Relaxed structures: Fm-3m Co(110) on P21/c La2SiO5(100)

6 cells of Co(110) on 1 of La2SiO5(100), with [001] along [001]; the film is strained by +1.0% and +0.1% in the plane and −0.6% along its normal. The learned potential PET-MAD placed the film on the substrate, for up to three pairs of terminations. DFT then relaxed up to 6 Å on each side of the interface, with the rest of the substrate held and the rest of the film rigid, and the same atoms of each slab alone.

The interface (Co60La24O60Si12), relaxed in r2SCAN+rVV10:
156
Lattice="7.0117 0 0 0 7.5015 0 0 0 50.4" pbc="T T F"
O 5.381 4.184 6.53
La 3.077 4.416 6.549
La 6.583 6.833 6.547
O 1.875 7.061 6.528
O 6.694 1.685 6.58
O 3.188 2.057 6.57
Si 2.995 0.573 7.16
Si 6.502 3.172 7.165
O 0.812 4.177 7.197
O 4.316 7.069 7.197
O 2.751 0.82 8.803
O 6.256 2.931 8.808
O 3.131 4.634 8.8
O 6.638 6.611 8.799
La 0.793 4.695 9.683
La 4.298 6.557 9.682
La 0.518 1.007 9.926
La 4.025 2.742 9.93
O 5.261 0.927 10.811
O 1.755 2.817 10.813
O 5.526 4.762 10.88
O 2.02 6.491 10.88
O 0.614 0.531 12.393
O 4.12 3.22 12.393
Si 5.333 4.335 12.444
Si 1.827 6.917 12.444
O 3.093 0.281 13.022
O 6.598 3.47 13.022
La 5.428 1.155 13.239
La 1.922 2.596 13.239
O 1.589 5.646 13.399
O 5.095 5.607 13.399
O 0.286 1.856 15.03
O 3.792 1.895 15.03
La 6.964 4.905 15.189
La 3.458 6.347 15.189
O 2.288 4.032 15.407
O 5.793 7.221 15.407
Si 0.047 0.585 15.985
Si 3.553 3.166 15.985
O 4.766 4.281 16.036
O 1.26 6.971 16.036
O 6.862 0.994 17.561
O 3.356 2.757 17.561
O 0.116 4.699 17.617
O 3.622 6.553 17.617
La 4.862 4.686 18.51
La 1.357 6.566 18.51
La 4.567 0.935 18.712
La 1.062 2.816 18.712
O 2.303 0.948 19.605
O 5.808 2.802 19.605
O 2.568 4.744 19.661
O 6.074 6.508 19.661
O 4.664 0.531 21.186
O 1.158 3.22 21.186
Si 2.371 4.335 21.238
Si 5.877 6.917 21.238
O 0.131 0.281 21.816
O 3.637 3.47 21.816
La 2.466 1.155 22.033
La 5.972 2.596 22.033
O 2.132 5.607 22.193
O 5.638 5.646 22.193
O 0.83 1.895 23.823
O 4.335 1.856 23.823
La 4.002 4.905 23.983
La 0.496 6.347 23.983
O 6.337 4.032 24.201
O 2.831 7.221 24.201
Si 4.097 0.585 24.778
Si 0.591 3.166 24.778
O 1.804 4.281 24.83
O 5.31 6.971 24.83
O 3.897 0.988 26.352
O 0.391 2.763 26.352
O 4.166 4.696 26.397
O 0.66 6.556 26.397
La 1.902 4.728 27.273
La 5.408 6.524 27.273
La 1.61 0.928 27.508
La 5.116 2.822 27.508
O 6.288 0.923 28.334
O 2.782 2.827 28.334
O 6.712 4.662 28.5
O 3.206 6.59 28.5
O 1.572 0.404 29.94
O 5.078 3.346 29.94
Si 6.397 4.316 30.089
Si 2.891 6.934 30.089
La 6.337 0.833 30.688
La 2.831 2.917 30.688
O 3.966 0.49 30.763
O 0.46 3.26 30.764
O 2.86 5.519 30.878
O 6.367 5.732 30.878
Co 3.611 5.583 32.737
Co 0.105 5.668 32.738
Co 3.799 0.658 32.865
Co 0.293 3.091 32.865
Co 0.368 0.576 33.238
Co 3.874 3.173 33.238
Co 1.934 4.381 34.033
Co 5.44 6.87 34.033
Co 5.574 1.845 34.091
Co 2.069 1.903 34.091
Co 5.616 4.413 34.053
Co 2.111 6.837 34.053
Co 3.776 0.632 35.344
Co 0.271 3.117 35.344
Co 3.789 5.576 35.257
Co 0.283 5.674 35.257
Co 0.288 0.63 35.468
Co 3.793 3.119 35.468
Co 2.011 4.381 36.539
Co 5.516 6.869 36.539
Co 2.034 1.879 36.584
Co 5.54 1.869 36.584
Co 5.561 4.385 36.551
Co 2.056 6.865 36.551
Co 0.278 0.617 37.836
Co 3.785 0.626 37.8
Co 0.279 3.123 37.8
Co 3.784 3.131 37.836
Co 0.279 5.637 37.777
Co 3.784 5.613 37.778
Co 2.032 1.874 39.05
Co 5.537 1.874 39.05
Co 2.032 4.375 39.05
Co 5.537 4.375 39.05
Co 2.032 6.875 39.05
Co 5.537 6.875 39.05
Co 0.279 0.624 40.281
Co 3.785 0.624 40.281
Co 0.279 3.124 40.281
Co 3.785 3.124 40.281
Co 0.279 5.625 40.281
Co 3.785 5.625 40.281
Co 2.032 1.874 41.512
Co 5.537 1.874 41.512
Co 2.032 4.375 41.512
Co 5.537 4.375 41.512
Co 2.032 6.875 41.512
Co 5.537 6.875 41.512
Co 0.279 0.624 42.743
Co 3.785 0.624 42.743
Co 0.279 3.124 42.743
Co 3.785 3.124 42.743
Co 0.279 5.625 42.743
Co 3.785 5.625 42.743
Co 2.032 1.874 43.974
Co 5.537 1.874 43.974
Co 2.032 4.375 43.974
Co 5.537 4.375 43.974
Co 2.032 6.875 43.974
Co 5.537 6.875 43.974

The strained slab of Fm-3m Co(110) alone (Co60), relaxed in r2SCAN+rVV10:
60
Lattice="7.0117 0 0 0 7.5015 0 0 0 25.6" pbc="T T F"
Co 0.272 0.624 7.398
Co 3.777 0.624 7.398
Co 0.272 3.125 7.398
Co 3.777 3.125 7.398
Co 0.272 5.625 7.398
Co 3.777 5.625 7.398
Co 2.025 1.874 8.442
Co 5.53 1.874 8.442
Co 2.025 4.375 8.442
Co 5.53 4.375 8.442
Co 2.025 6.875 8.442
Co 5.53 6.875 8.442
Co 0.272 0.624 9.704
Co 3.778 0.624 9.704
Co 0.272 3.124 9.704
Co 3.778 3.124 9.704
Co 0.272 5.625 9.704
Co 3.778 5.625 9.704
Co 2.025 1.874 10.925
Co 5.53 1.874 10.925
Co 2.025 4.375 10.925
Co 5.53 4.375 10.925
Co 2.025 6.875 10.925
Co 5.53 6.875 10.925
Co 0.272 0.624 12.173
Co 3.778 0.624 12.173
Co 0.272 3.124 12.173
Co 3.778 3.124 12.173
Co 0.272 5.625 12.173
Co 3.778 5.625 12.173
Co 2.025 1.874 13.416
Co 5.53 1.874 13.416
Co 2.025 4.375 13.416
Co 5.53 4.375 13.416
Co 2.025 6.875 13.416
Co 5.53 6.875 13.416
Co 0.272 0.624 14.646
Co 3.778 0.624 14.646
Co 0.272 3.124 14.646
Co 3.778 3.124 14.646
Co 0.272 5.625 14.646
Co 3.778 5.625 14.646
Co 2.025 1.874 15.877
Co 5.53 1.874 15.877
Co 2.025 4.375 15.877
Co 5.53 4.375 15.877
Co 2.025 6.875 15.877
Co 5.53 6.875 15.877
Co 0.272 0.624 17.108
Co 3.778 0.624 17.108
Co 0.272 3.124 17.108
Co 3.778 3.124 17.108
Co 0.272 5.625 17.108
Co 3.778 5.625 17.108
Co 2.025 1.874 18.339
Co 5.53 1.874 18.339
Co 2.025 4.375 18.339
Co 5.53 4.375 18.339
Co 2.025 6.875 18.339
Co 5.53 6.875 18.339
